Relaxed structures from a DFT study of the gas-phase ligand exchange YCl3 + AlH3 → YHCl2 + AlH2Cl

They can include metastable forms and fragments. Learned potentials proposed many of the starting structures.

A free molecule (3 Cl and 1 Y atoms, singlet), relaxed in ωB97X-D3(BJ):
4
pbc="F F F"
Y 0.004 0.004 -0.002
Cl -0.379 1.555 1.832
Cl 1.606 -1.809 0.253
Cl -1.232 0.251 -2.083

A free molecule (2 Cl, 1 H and 1 Y atoms, singlet), relaxed in ωB97X-D3(BJ):
4
pbc="F F F"
Y -0.001 -0.074 -0.004
Cl 1.901 0.945 1.136
Cl -2.041 1.108 -0.632
H 0.141 -1.979 -0.5

An intermediate (1 Al, 3 Cl, 3 H and 1 Y atoms, singlet), relaxed in ωB97X-D3(BJ):
8
pbc="F F F"
Y 0.167 1.49 -0.281
Cl 1.788 2.221 -1.932
Cl 1.062 -0.115 1.529
Cl -1.556 3.038 0.444
Al -0.194 -1.622 0.287
H 0.82 -2.587 -0.434
H -0.652 -0.396 -0.782
H -1.435 -2.029 1.17
